Relaxed structures: Pm-3m HfIr3(100) on Cmcm CrB(010)

5 cells of HfIr3(100) on 9 of CrB(010), with [02-1] along [001]; the film is strained by −0.7% and −0.9% in the plane and +0.8% along its normal. The learned potential PET-MAD placed the film on the substrate, for up to three pairs of terminations. DFT then relaxed up to 6 Å on each side of the interface, with the rest of the substrate held and the rest of the film rigid, and the same atoms of each slab alone.

The interface (54 B, 54 Cr, 15 Hf and 45 Ir atoms), relaxed in r2SCAN+rVV10:
168
Lattice="8.6958 0 0 0 8.714 0 0 0 35.84" pbc="T T F"
B 2.176 0 6.926
B 5.075 0 6.926
B 7.973 0 6.926
B 2.176 2.905 6.926
B 5.075 2.905 6.926
B 7.973 2.905 6.926
B 2.176 5.809 6.926
B 5.075 5.809 6.926
B 7.973 5.809 6.926
Cr 0.727 1.452 7.278
Cr 3.625 1.452 7.278
Cr 6.524 1.452 7.278
Cr 0.727 4.357 7.278
Cr 3.625 4.357 7.278
Cr 6.524 4.357 7.278
Cr 0.727 7.262 7.278
Cr 3.625 7.262 7.278
Cr 6.524 7.262 7.278
Cr 2.174 2.903 9.003
Cr 5.073 2.903 9.003
Cr 7.971 2.903 9.003
Cr 2.174 5.808 9.003
Cr 5.073 5.808 9.003
Cr 7.971 5.808 9.003
Cr 2.174 8.712 9.003
Cr 5.073 8.712 9.003
Cr 7.971 8.712 9.003
B 0.724 1.451 9.554
B 3.623 1.451 9.554
B 6.522 1.451 9.554
B 0.724 4.356 9.554
B 3.623 4.356 9.554
B 6.522 4.356 9.554
B 0.724 7.26 9.554
B 3.623 7.26 9.554
B 6.522 7.26 9.554
B 2.173 1.452 10.612
B 5.072 1.452 10.612
B 7.971 1.452 10.612
B 2.173 4.357 10.612
B 5.072 4.357 10.612
B 7.971 4.357 10.612
B 2.173 7.261 10.612
B 5.072 7.261 10.612
B 7.971 7.261 10.612
Cr 0.725 0 11.23
Cr 3.623 0 11.23
Cr 6.522 0 11.23
Cr 0.725 2.905 11.23
Cr 3.623 2.905 11.23
Cr 6.522 2.905 11.23
Cr 0.725 5.809 11.23
Cr 3.623 5.809 11.23
Cr 6.522 5.809 11.23
Cr 2.177 1.461 12.867
Cr 5.077 1.459 12.861
Cr 7.979 1.459 12.865
Cr 2.179 4.36 12.863
Cr 5.077 4.358 12.862
Cr 7.982 4.359 12.866
Cr 2.168 7.271 12.862
Cr 5.08 7.271 12.859
Cr 7.985 7.267 12.869
B 0.724 0.005 13.493
B 3.632 0.009 13.483
B 6.526 0 13.486
B 0.731 2.915 13.497
B 3.639 2.909 13.497
B 6.526 2.913 13.489
B 0.731 5.815 13.488
B 3.634 5.818 13.471
B 6.53 5.816 13.479
B 2.178 0.013 14.484
B 5.082 0.009 14.514
B 7.972 0.005 14.508
B 2.191 2.91 14.5
B 5.083 2.908 14.532
B 7.981 2.917 14.515
B 2.187 5.821 14.463
B 5.084 5.821 14.481
B 7.98 5.809 14.487
Cr 3.632 1.449 15.137
Cr 0.726 1.459 15.149
Cr 6.528 1.452 15.098
Cr 3.644 4.383 15.136
Cr 6.529 4.37 15.126
Cr 3.625 7.276 15.128
Cr 6.523 7.262 15.144
Cr 0.763 4.374 15.177
Cr 0.734 7.27 15.208
Cr 2.2 5.872 16.615
Cr 2.105 0.045 16.678
Cr 2.248 2.909 16.716
Cr 5.085 5.837 16.682
Cr 8.009 5.78 16.657
Cr 7.948 8.701 16.746
Cr 8.002 2.962 16.762
Cr 5.12 8.698 16.789
Cr 5.09 2.917 16.863
B 6.558 1.46 17.115
B 3.607 1.347 17.238
B 0.741 1.502 17.336
B 6.482 4.437 17.267
B 3.572 4.477 17.29
B 6.603 7.184 17.329
B 0.776 4.427 17.479
B 0.865 7.247 17.76
B 3.7 6.259 18.253
Ir 2.838 8.095 18.861
Ir 0.272 0.289 19.026
Ir 1.038 2.881 18.955
Ir 8.029 6.455 19.043
Ir 5.411 7.255 19.008
Ir 6.28 1.138 19.077
Ir 3.672 2.083 19.109
Ir 7.194 3.804 19.091
Ir 4.645 4.555 19.051
Ir 1.876 5.493 19.07
Ir 1.972 1.173 21.014
Ir 5.468 2.894 21.034
Ir 0.185 4.654 21.028
Ir 3.705 6.374 21.046
Ir 7.169 8.154 21.02
Hf 4.547 0.29 21.06
Hf 8.059 2.021 21.087
Hf 2.819 3.784 21.1
Hf 6.306 5.535 21.124
Hf 1.101 7.274 21.06
Ir 0.22 0.288 23.032
Ir 6.31 1.159 23.037
Ir 3.704 2.031 23.035
Ir 1.09 2.906 23.029
Ir 7.175 3.773 23.044
Ir 4.565 4.647 23.043
Ir 1.96 5.526 23.03
Ir 8.057 6.395 23.027
Ir 5.439 7.268 23.034
Ir 2.823 8.14 23.021
Hf 4.567 0.293 24.987
Ir 1.96 1.162 25.028
Hf 8.045 2.035 24.987
Ir 5.438 2.905 25.028
Hf 2.828 3.778 24.987
Ir 0.22 4.648 25.028
Hf 6.306 5.521 24.987
Ir 3.699 6.391 25.028
Hf 1.088 7.264 24.987
Ir 7.177 8.133 25.028
Ir 0.224 0.29 27.007
Ir 6.31 1.161 27.005
Ir 3.703 2.033 27.007
Ir 1.092 2.904 27.005
Ir 7.181 3.775 27.007
Ir 4.571 4.647 27.005
Ir 1.964 5.518 27.007
Ir 8.049 6.39 27.005
Ir 5.442 7.261 27.007
Ir 2.831 8.133 27.005
Hf 4.569 0.291 28.944
Ir 1.962 1.159 28.931
Hf 8.047 2.034 28.944
Ir 5.441 2.902 28.931
Hf 2.83 3.777 28.944
Ir 0.223 4.645 28.931
Hf 6.308 5.519 28.944
Ir 3.701 6.388 28.931
Hf 1.091 7.262 28.944
Ir 7.18 8.13 28.931

The strained slab of Pm-3m HfIr3(100) alone (15 Hf and 45 Ir atoms), relaxed in r2SCAN+rVV10:
60
Lattice="8.6958 0 0 0 8.714 0 0 0 23.04" pbc="T T F"
Ir 0.355 0.525 6.619
Ir 6.443 1.399 6.619
Ir 3.834 2.267 6.619
Ir 1.225 3.142 6.619
Ir 7.312 4.01 6.619
Ir 4.703 4.885 6.619
Ir 2.095 5.753 6.619
Ir 8.182 6.628 6.619
Ir 5.573 7.495 6.619
Ir 2.964 8.371 6.619
Hf 4.704 0.526 8.522
Ir 2.095 1.398 8.506
Hf 8.182 2.269 8.522
Ir 5.573 3.14 8.506
Hf 2.964 4.012 8.522
Ir 0.355 4.883 8.506
Hf 6.443 5.754 8.522
Ir 3.834 6.626 8.506
Hf 1.225 7.497 8.522
Ir 7.312 8.368 8.506
Ir 0.355 0.527 10.507
Ir 6.442 1.398 10.507
Ir 3.833 2.269 10.507
Ir 1.225 3.141 10.507
Ir 7.312 4.012 10.507
Ir 4.703 4.883 10.507
Ir 2.094 5.755 10.507
Ir 8.181 6.626 10.507
Ir 5.572 7.498 10.507
Ir 2.964 8.369 10.507
Hf 4.702 0.528 12.453
Ir 2.095 1.397 12.494
Hf 8.18 2.271 12.453
Ir 5.573 3.14 12.494
Hf 2.963 4.014 12.453
Ir 0.355 4.883 12.494
Hf 6.441 5.756 12.453
Ir 3.834 6.626 12.494
Hf 1.223 7.499 12.453
Ir 7.312 8.369 12.494
Ir 0.359 0.525 14.473
Ir 6.445 1.397 14.472
Ir 3.838 2.268 14.473
Ir 1.227 3.14 14.472
Ir 7.316 4.011 14.473
Ir 4.706 4.882 14.472
Ir 2.099 5.753 14.473
Ir 8.184 6.625 14.472
Ir 5.577 7.496 14.473
Ir 2.966 8.368 14.472
Hf 4.704 0.526 16.41
Ir 2.097 1.395 16.397
Hf 8.182 2.269 16.41
Ir 5.575 3.137 16.397
Hf 2.965 4.012 16.41
Ir 0.358 4.88 16.397
Hf 6.443 5.755 16.41
Ir 3.836 6.623 16.397
Hf 1.226 7.498 16.41
Ir 7.315 8.366 16.397

The interface (54 B, 54 Cr, 15 Hf and 45 Ir atoms), relaxed in r2SCAN+rVV10:
168
Lattice="8.6958 0 0 0 8.714 0 0 0 35.84" pbc="T T F"
Cr 2.173 2.903 7.028
Cr 5.072 2.903 7.028
Cr 7.97 2.903 7.028
Cr 2.173 5.808 7.028
Cr 5.072 5.808 7.028
Cr 7.97 5.808 7.028
Cr 2.173 8.712 7.028
Cr 5.072 8.712 7.028
Cr 7.97 8.712 7.028
B 0.725 1.45 7.458
B 3.624 1.45 7.458
B 6.522 1.45 7.458
B 0.725 4.355 7.458
B 3.624 4.355 7.458
B 6.522 4.355 7.458
B 0.725 7.259 7.458
B 3.624 7.259 7.458
B 6.522 7.259 7.458
B 2.174 1.452 8.543
B 5.072 1.452 8.543
B 7.971 1.452 8.543
B 2.174 4.357 8.543
B 5.072 4.357 8.543
B 7.971 4.357 8.543
B 2.174 7.261 8.543
B 5.072 7.261 8.543
B 7.971 7.261 8.543
Cr 0.726 0.002 9.189
Cr 3.624 0.002 9.189
Cr 6.523 0.002 9.189
Cr 0.726 2.907 9.189
Cr 3.624 2.907 9.189
Cr 6.523 2.907 9.189
Cr 0.726 5.811 9.189
Cr 3.624 5.811 9.189
Cr 6.523 5.811 9.189
Cr 2.175 1.453 10.793
Cr 5.074 1.453 10.793
Cr 7.972 1.453 10.793
Cr 2.175 4.357 10.793
Cr 5.074 4.357 10.793
Cr 7.972 4.357 10.793
Cr 2.175 7.262 10.793
Cr 5.074 7.262 10.793
Cr 7.972 7.262 10.793
B 0.725 0 11.415
B 3.623 0 11.415
B 6.522 0 11.415
B 0.725 2.905 11.415
B 3.623 2.905 11.415
B 6.522 2.905 11.415
B 0.725 5.809 11.415
B 3.623 5.809 11.415
B 6.522 5.809 11.415
B 2.174 0 12.432
B 5.073 0 12.432
B 7.971 0 12.432
B 2.174 2.905 12.432
B 5.073 2.905 12.432
B 7.971 2.905 12.432
B 2.174 5.809 12.432
B 5.073 5.809 12.432
B 7.971 5.809 12.432
Cr 0.728 1.449 13.071
Cr 3.625 1.449 13.062
Cr 6.522 1.45 13.061
Cr 0.726 4.357 13.052
Cr 3.617 4.359 13.055
Cr 6.526 4.356 13.054
Cr 0.721 7.265 13.07
Cr 3.621 7.265 13.062
Cr 6.52 7.266 13.059
Cr 5.067 0.002 14.678
Cr 7.987 0.017 14.7
Cr 2.178 2.88 14.677
Cr 5.08 2.897 14.666
Cr 7.988 2.898 14.681
Cr 2.156 5.82 14.682
Cr 5.061 5.818 14.663
Cr 7.968 5.838 14.672
Cr 2.155 8.705 14.705
B 3.625 1.429 15.337
B 6.538 1.471 15.332
B 3.622 4.341 15.295
B 0.725 4.359 15.292
B 6.52 4.378 15.293
B 3.601 7.246 15.334
B 6.515 7.287 15.329
B 0.737 1.45 15.361
B 0.708 7.273 15.36
B 5.086 1.466 16.323
B 2.179 4.349 16.292
B 5.072 4.363 16.293
B 7.964 4.372 16.287
B 5.055 7.246 16.318
B 2.2 1.442 16.39
B 7.985 1.492 16.386
B 2.148 7.232 16.39
B 7.938 7.275 16.377
Cr 6.507 0.034 16.928
Cr 0.772 2.938 16.93
Cr 3.66 2.896 16.915
Cr 6.547 2.953 16.91
Cr 0.675 5.788 16.924
Cr 3.594 5.765 16.91
Cr 6.489 5.822 16.909
Cr 3.63 8.674 16.941
Cr 0.708 0.01 17.019
Ir 2.417 1.066 18.786
Ir 8.359 1.772 18.786
Ir 1.699 7.027 18.796
Ir 7.645 7.765 18.836
Ir 5.04 0.071 19.004
Ir 0.682 4.403 19.015
Ir 5.832 2.676 19.096
Ir 3.284 3.614 19.095
Ir 6.774 5.236 19.122
Ir 4.227 6.176 19.104
Ir 0.683 0.06 20.815
Ir 4.104 1.798 20.927
Ir 7.645 3.491 20.918
Ir 2.413 5.342 20.925
Ir 5.95 7.046 20.933
Hf 6.791 0.903 20.983
Hf 1.521 2.647 20.974
Hf 8.546 6.181 20.984
Hf 3.269 7.942 20.977
Hf 5.022 4.418 21.052
Ir 5.028 0.061 22.921
Ir 2.408 0.934 22.929
Ir 8.508 1.793 22.929
Ir 5.9 2.664 22.933
Ir 3.276 3.545 22.933
Ir 0.682 4.418 22.918
Ir 6.782 5.29 22.93
Ir 4.156 6.174 22.932
Ir 1.552 7.044 22.933
Ir 7.65 7.904 22.931
Ir 0.682 0.061 24.922
Hf 6.767 0.934 24.882
Ir 4.16 1.803 24.922
Hf 1.55 2.677 24.882
Ir 7.638 3.546 24.922
Hf 5.028 4.42 24.882
Ir 2.421 5.289 24.922
Hf 8.506 6.162 24.882
Ir 5.899 7.032 24.922
Hf 3.289 7.905 24.882
Ir 5.032 0.06 26.9
Ir 2.425 0.931 26.901
Ir 8.51 1.803 26.9
Ir 5.903 2.674 26.901
Ir 3.293 3.545 26.9
Ir 0.686 4.417 26.901
Ir 6.771 5.288 26.9
Ir 4.164 6.159 26.901
Ir 1.554 7.031 26.9
Ir 7.642 7.902 26.901
Ir 0.684 0.058 28.825
Hf 6.769 0.932 28.839
Ir 4.163 1.8 28.825
Hf 1.552 2.675 28.839
Ir 7.641 3.543 28.825
Hf 5.03 4.418 28.839
Ir 2.424 5.286 28.825
Hf 8.509 6.161 28.839
Ir 5.902 7.029 28.825
Hf 3.291 7.904 28.839

The interface (54 B, 54 Cr, 15 Hf and 45 Ir atoms), relaxed in r2SCAN+rVV10:
168
Lattice="8.6958 0 0 0 8.714 0 0 0 35.84" pbc="T T F"
B 2.176 0 6.897
B 5.075 0 6.897
B 7.973 0 6.897
B 2.176 2.905 6.897
B 5.075 2.905 6.897
B 7.973 2.905 6.897
B 2.176 5.809 6.897
B 5.075 5.809 6.897
B 7.973 5.809 6.897
Cr 0.727 1.452 7.248
Cr 3.625 1.452 7.248
Cr 6.524 1.452 7.248
Cr 0.727 4.357 7.248
Cr 3.625 4.357 7.248
Cr 6.524 4.357 7.248
Cr 0.727 7.262 7.248
Cr 3.625 7.262 7.248
Cr 6.524 7.262 7.248
Cr 2.174 2.903 8.973
Cr 5.073 2.903 8.973
Cr 7.971 2.903 8.973
Cr 2.174 5.808 8.973
Cr 5.073 5.808 8.973
Cr 7.971 5.808 8.973
Cr 2.174 8.712 8.973
Cr 5.073 8.712 8.973
Cr 7.971 8.712 8.973
B 0.724 1.451 9.525
B 3.623 1.451 9.525
B 6.522 1.451 9.525
B 0.724 4.356 9.525
B 3.623 4.356 9.525
B 6.522 4.356 9.525
B 0.724 7.26 9.525
B 3.623 7.26 9.525
B 6.522 7.26 9.525
B 2.173 1.452 10.583
B 5.072 1.452 10.583
B 7.971 1.452 10.583
B 2.173 4.357 10.583
B 5.072 4.357 10.583
B 7.971 4.357 10.583
B 2.173 7.261 10.583
B 5.072 7.261 10.583
B 7.971 7.261 10.583
Cr 0.725 0 11.2
Cr 3.623 0 11.2
Cr 6.522 0 11.2
Cr 0.725 2.905 11.2
Cr 3.623 2.905 11.2
Cr 6.522 2.905 11.2
Cr 0.725 5.809 11.2
Cr 3.623 5.809 11.2
Cr 6.522 5.809 11.2
Cr 2.166 1.453 12.821
Cr 5.076 1.452 12.822
Cr 7.966 1.455 12.835
Cr 2.173 4.349 12.834
Cr 7.962 4.349 12.835
Cr 5.073 4.353 12.836
Cr 2.177 7.257 12.826
Cr 5.069 7.256 12.831
Cr 7.963 7.264 12.826
B 0.721 5.802 13.445
B 3.612 8.705 13.447
B 0.722 0.003 13.454
B 0.72 2.903 13.47
B 3.618 2.909 13.459
B 6.523 2.903 13.472
B 3.613 5.8 13.459
B 6.524 5.805 13.456
B 6.522 8.711 13.463
B 5.068 5.803 14.441
B 7.972 0.002 14.491
B 2.167 2.904 14.5
B 5.074 2.896 14.48
B 7.969 2.897 14.505
B 2.165 5.792 14.473
B 7.971 5.815 14.465
B 2.167 8.713 14.486
B 5.057 8.712 14.459
Cr 3.611 1.448 15.037
Cr 0.725 7.257 15.047
Cr 0.726 1.448 15.082
Cr 6.51 1.441 15.095
Cr 3.621 4.343 15.127
Cr 0.714 4.361 15.088
Cr 6.532 4.357 15.133
Cr 3.599 7.25 15.112
Cr 6.516 7.267 15.107
Cr 5.076 5.804 16.556
Cr 5.108 2.882 16.742
Cr 2.17 5.768 16.712
Cr 7.947 5.87 16.696
Cr 5.018 8.681 16.683
Cr 2.19 2.899 16.831
Cr 7.973 2.913 16.802
Cr 2.16 8.689 16.816
Cr 7.954 8.709 16.789
B 3.643 1.467 17.054
B 0.763 7.224 17.102
B 6.462 1.343 17.237
B 0.72 1.448 17.162
B 0.637 4.412 17.201
B 3.668 4.39 17.397
B 6.494 4.398 17.413
B 3.651 7.202 17.372
B 6.468 7.247 17.364
Ir 4.24 3.285 19.148
Ir 7.792 4.909 19.08
Ir 2.528 6.816 19.129
Ir 6.117 8.54 19.065
Hf 3.482 0.636 19.233
Ir 0.818 1.516 19.164
Hf 5.155 5.908 19.18
Hf 6.853 2.425 19.279
Hf 1.718 4.182 19.268
Hf 8.611 7.56 19.255
Ir 7.78 0.644 21.137
Ir 5.169 1.515 21.147
Ir 2.558 2.401 21.136
Ir 8.637 3.262 21.146
Ir 6.011 4.141 21.127
Ir 3.413 5.042 21.14
Ir 0.802 5.878 21.148
Ir 6.896 6.736 21.114
Ir 4.306 7.638 21.12
Ir 1.689 8.502 21.129
Hf 3.42 0.652 23.136
Ir 0.819 1.523 23.134
Hf 6.902 2.396 23.135
Ir 4.29 3.274 23.136
Hf 1.683 4.138 23.138
Ir 7.761 5.008 23.135
Hf 5.16 5.885 23.136
Ir 2.555 6.76 23.137
Hf 8.637 7.626 23.133
Ir 6.035 8.489 23.133
Ir 7.771 0.654 25.107
Ir 5.16 1.524 25.107
Ir 2.553 2.397 25.107
Ir 8.639 3.267 25.107
Ir 6.031 4.14 25.107
Ir 3.421 5.01 25.107
Ir 0.814 5.882 25.107
Ir 6.9 6.753 25.107
Ir 4.292 7.625 25.107
Ir 1.682 8.495 25.107
Hf 3.42 0.655 27.061
Ir 0.812 1.525 27.102
Hf 6.899 2.398 27.061
Ir 4.29 3.268 27.102
Hf 1.681 4.141 27.061
Ir 7.769 5.01 27.102
Hf 5.16 5.884 27.061
Ir 2.551 6.753 27.102
Hf 8.638 7.627 27.061
Ir 6.03 8.496 27.102
Ir 7.771 0.652 28.975
Ir 5.164 1.521 28.974
Ir 2.554 2.395 28.975
Ir 8.642 3.263 28.974
Ir 6.032 4.138 28.975
Ir 3.424 5.006 28.974
Ir 0.815 5.881 28.975
Ir 6.903 6.749 28.974
Ir 4.293 7.624 28.975
Ir 1.685 8.492 28.974

The strained slab of Pm-3m HfIr3(100) alone (15 Hf and 45 Ir atoms), relaxed in r2SCAN+rVV10:
60
Lattice="8.6958 0 0 0 8.714 0 0 0 23.04" pbc="T T F"
Hf 3.392 0.63 6.656
Ir 0.784 1.5 6.665
Hf 6.87 2.373 6.656
Ir 4.262 3.243 6.665
Hf 1.653 4.115 6.656
Ir 7.74 4.986 6.665
Hf 5.131 5.858 6.656
Ir 2.523 6.729 6.665
Hf 8.609 7.601 6.656
Ir 6.001 8.472 6.665
Ir 7.74 0.629 8.578
Ir 5.132 1.501 8.578
Ir 2.522 2.372 8.578
Ir 8.61 3.244 8.578
Ir 6 4.115 8.578
Ir 3.392 4.987 8.578
Ir 0.783 5.858 8.578
Ir 6.871 6.729 8.578
Ir 4.261 7.601 8.578
Ir 1.653 8.472 8.578
Hf 3.392 0.63 10.578
Ir 0.784 1.501 10.566
Hf 6.87 2.373 10.578
Ir 4.262 3.244 10.566
Hf 1.653 4.116 10.578
Ir 7.74 4.987 10.566
Hf 5.131 5.859 10.578
Ir 2.523 6.729 10.566
Hf 8.609 7.601 10.578
Ir 6.001 8.472 10.566
Ir 7.741 0.631 12.542
Ir 5.131 1.501 12.541
Ir 2.523 2.373 12.542
Ir 8.609 3.244 12.541
Ir 6.002 4.116 12.542
Ir 3.391 4.986 12.541
Ir 0.784 5.859 12.542
Ir 6.87 6.729 12.541
Ir 4.262 7.602 12.542
Ir 1.652 8.472 12.541
Hf 3.39 0.632 14.496
Ir 0.782 1.501 14.537
Hf 6.869 2.375 14.496
Ir 4.26 3.244 14.537
Hf 1.651 4.118 14.496
Ir 7.739 4.987 14.537
Hf 5.13 5.861 14.496
Ir 2.521 6.73 14.537
Hf 8.608 7.603 14.496
Ir 6 8.473 14.537
Ir 7.741 0.629 16.41
Ir 5.134 1.497 16.409
Ir 2.524 2.372 16.41
Ir 8.612 3.24 16.409
Ir 6.002 4.115 16.41
Ir 3.394 4.983 16.409
Ir 0.785 5.858 16.41
Ir 6.873 6.726 16.409
Ir 4.263 7.6 16.41
Ir 1.655 8.468 16.409
